Relaxed structures: Fm-3m VN(100) on P63mc MoN(10-10)

4 cells of VN(100) on 1 of MoN(10-10), with [01-1] along [0001]; the film is strained by −1.1% and −2.8% in the plane and +1.3% along its normal. The learned potential PET-MAD placed the film on the substrate, for up to three pairs of terminations. DFT then relaxed up to 6 Å on each side of the interface, with the rest of the substrate held and the rest of the film rigid, and the same atoms of each slab alone.

The interface (24 Mo, 48 N and 24 V atoms), relaxed in r2SCAN+rVV10:
96
Lattice="5.6371 0 0 0 5.7333 0 0 0 40.32" pbc="T T F"
N 4.26 2.861 7.243
N 4.222 5.728 7.232
Mo 5.546 1.385 7.984
Mo 2.896 1.468 7.997
Mo 2.896 4.26 7.996
Mo 5.545 4.346 7.983
N 1.39 2.864 8.46
N 1.437 5.729 8.465
N 4.235 1.429 9.547
N 4.244 4.292 9.546
Mo 2.782 2.87 10.244
Mo 0.046 0.001 10.278
Mo 2.799 5.723 10.281
Mo 0.021 2.856 10.36
N 1.449 1.425 11.15
N 1.438 4.301 11.151
N 4.111 2.866 11.973
N 4.286 5.732 11.96
Mo 0.01 1.549 12.755
Mo 0.01 4.184 12.755
Mo 2.828 1.318 12.889
Mo 2.828 4.416 12.889
N 1.278 0 13.65
N 1.456 2.867 13.651
N 4.275 1.435 14.478
N 4.275 4.299 14.478
Mo 2.828 0 15.171
Mo 2.793 2.867 15.305
Mo 5.612 2.867 15.305
Mo 0.01 0 15.439
N 1.473 1.436 16.124
N 1.472 4.297 16.125
N 4.096 0.001 16.958
N 4.253 2.868 16.963
Mo 0.005 1.325 17.672
Mo 0.004 4.411 17.674
Mo 2.817 1.538 17.898
Mo 2.818 4.2 17.904
N 1.482 0.002 18.521
N 1.28 2.868 18.562
N 4.316 1.425 19.405
N 4.312 4.311 19.405
Mo 2.614 0.004 20.256
Mo 2.597 2.866 20.257
Mo 5.321 0.001 20.524
Mo 5.338 2.868 20.526
N 1.212 1.431 20.834
N 1.204 4.306 20.829
V 4.013 1.432 22.408
V 3.999 4.307 22.414
N 5.428 0.021 22.63
N 2.647 2.889 22.571
N 5.423 2.854 22.617
N 2.644 5.718 22.552
V 1.326 1.434 22.838
V 1.2 4.303 22.825
V 2.544 0.107 24.622
N 4.041 1.433 24.646
V 2.542 2.753 24.62
V 5.482 2.995 24.623
N 3.996 4.301 24.629
V 5.487 5.6 24.627
N 1.099 1.432 24.861
N 1.307 4.295 24.864
N 2.627 0.081 26.768
N 2.629 2.786 26.771
N 5.421 2.951 26.768
N 5.423 5.649 26.769
V 1.046 1.435 26.903
V 4.128 1.433 26.91
V 1.371 4.301 26.912
V 3.924 4.303 26.92
N 1.206 1.422 28.872
N 4.025 1.422 28.872
V 2.616 2.856 28.872
V 5.434 2.856 28.872
N 1.206 4.289 28.872
N 4.025 4.289 28.872
V 2.616 5.722 28.872
V 5.434 5.722 28.872
N 2.617 2.852 30.917
N 5.436 2.852 30.917
N 2.617 5.718 30.917
N 5.436 5.718 30.917
V 1.206 1.418 31.059
V 4.024 1.418 31.059
V 1.206 4.285 31.059
V 4.024 4.285 31.059
V 2.616 2.856 32.862
V 5.434 2.856 32.862
V 2.616 5.723 32.862
V 5.434 5.723 32.862
N 1.21 1.424 33.131
N 4.029 1.424 33.131
N 1.21 4.291 33.131
N 4.029 4.291 33.131

The strained slab of Fm-3m VN(100) alone (24 N and 24 V atoms), relaxed in r2SCAN+rVV10:
48
Lattice="5.6371 0 0 0 5.7333 0 0 0 24" pbc="T T F"
N 2.528 2.771 6.685
N 5.346 2.775 6.688
N 2.527 5.639 6.677
N 5.346 5.64 6.68
V 1.123 1.342 6.974
V 3.933 1.332 6.974
V 1.115 4.203 6.974
V 3.938 4.212 6.974
V 2.503 2.753 8.796
V 5.372 2.793 8.799
V 5.322 5.62 8.792
V 2.555 5.66 8.791
N 1.104 1.322 8.914
N 3.953 1.358 8.914
N 1.134 4.226 8.914
N 3.922 4.19 8.914
N 2.501 2.735 10.936
N 5.373 2.814 10.938
N 5.32 5.601 10.935
N 2.555 5.682 10.935
V 1.054 1.294 11.071
V 4.002 1.385 11.071
V 3.871 4.163 11.071
V 1.185 4.253 11.071
N 1.117 1.35 13.034
N 3.936 1.35 13.034
V 2.526 2.783 13.034
V 5.345 2.783 13.034
N 1.117 4.216 13.034
N 3.936 4.216 13.034
V 2.526 5.65 13.034
V 5.345 5.65 13.034
N 2.528 2.779 15.079
N 5.346 2.779 15.079
N 2.528 5.646 15.079
N 5.346 5.646 15.079
V 1.116 1.345 15.221
V 3.935 1.345 15.221
V 1.116 4.212 15.221
V 3.935 4.212 15.221
V 2.527 2.783 17.024
V 5.345 2.783 17.024
V 2.527 5.65 17.024
V 5.345 5.65 17.024
N 1.121 1.352 17.294
N 3.939 1.352 17.294
N 1.121 4.218 17.294
N 3.939 4.218 17.294

The interface (24 Mo, 48 N and 24 V atoms), relaxed in r2SCAN+rVV10:
96
Lattice="5.6371 0 0 0 5.7333 0 0 0 40.32" pbc="T T F"
N 4.214 1.425 7.229
N 4.211 4.296 7.23
Mo 2.943 5.731 7.932
Mo 2.887 2.859 8.015
Mo 5.54 2.867 7.965
Mo 5.578 5.729 8.016
N 1.404 1.426 8.446
N 1.407 4.297 8.443
N 4.276 2.859 9.546
N 4.151 5.726 9.533
Mo 0.027 1.347 10.268
Mo 2.785 1.515 10.327
Mo 2.787 4.21 10.328
Mo 0.027 4.372 10.266
N 1.301 2.862 11.139
N 1.45 5.728 11.14
N 4.258 1.433 11.956
N 4.256 4.3 11.956
Mo 2.828 2.867 12.678
Mo 2.793 0 12.812
Mo 5.612 0 12.812
Mo 0.01 2.867 12.945
N 1.456 1.432 13.638
N 1.456 4.301 13.638
N 4.275 0 14.465
N 4.097 2.867 14.467
Mo 0.01 1.549 15.227
Mo 0.01 4.184 15.227
Mo 2.828 1.318 15.361
Mo 2.828 4.416 15.361
N 1.276 0.004 16.114
N 1.421 2.867 16.113
N 4.247 1.431 16.95
N 4.335 4.312 16.951
Mo 2.81 5.657 17.644
Mo 2.822 2.958 17.653
Mo 0.012 0.085 17.935
Mo 0.005 2.789 17.863
N 1.377 4.299 18.516
N 1.52 1.446 18.556
N 4.138 2.876 19.389
N 4.128 5.731 19.397
Mo 0.214 4.302 20.236
Mo 0.221 1.445 20.259
Mo 3.118 1.442 20.514
Mo 3.143 4.301 20.526
N 1.608 2.881 20.83
N 1.617 5.731 20.819
V 4.461 0.005 22.402
V 4.45 2.874 22.407
N 0.177 1.423 22.556
N 3.034 1.451 22.608
N 0.174 4.323 22.55
N 3.033 4.293 22.623
V 1.605 0.003 22.817
V 1.505 2.879 22.827
N 4.461 0.008 24.622
V 2.986 1.332 24.617
V 0.286 1.535 24.613
N 4.426 2.876 24.642
V 0.289 4.222 24.616
V 2.977 4.419 24.622
N 1.54 0.014 24.862
N 1.709 2.874 24.857
N 3.039 1.361 26.763
N 0.199 1.522 26.766
N 0.199 4.232 26.764
N 3.039 4.392 26.766
V 1.449 0.01 26.917
V 4.53 0.01 26.913
V 1.784 2.876 26.904
V 4.342 2.876 26.902
N 1.623 0.011 28.868
N 4.442 0.011 28.868
V 0.214 1.445 28.868
V 3.033 1.445 28.868
N 1.623 2.878 28.868
N 4.442 2.878 28.868
V 0.214 4.311 28.868
V 3.033 4.311 28.868
N 0.216 1.441 30.913
N 3.034 1.441 30.913
N 0.216 4.308 30.913
N 3.034 4.308 30.913
V 1.623 0.007 31.055
V 4.441 0.007 31.055
V 1.623 2.873 31.055
V 4.441 2.873 31.055
V 0.214 1.445 32.858
V 3.033 1.445 32.858
V 0.214 4.312 32.858
V 3.033 4.312 32.858
N 1.627 0.013 33.127
N 4.446 0.013 33.127
N 1.627 2.88 33.127
N 4.446 2.88 33.127
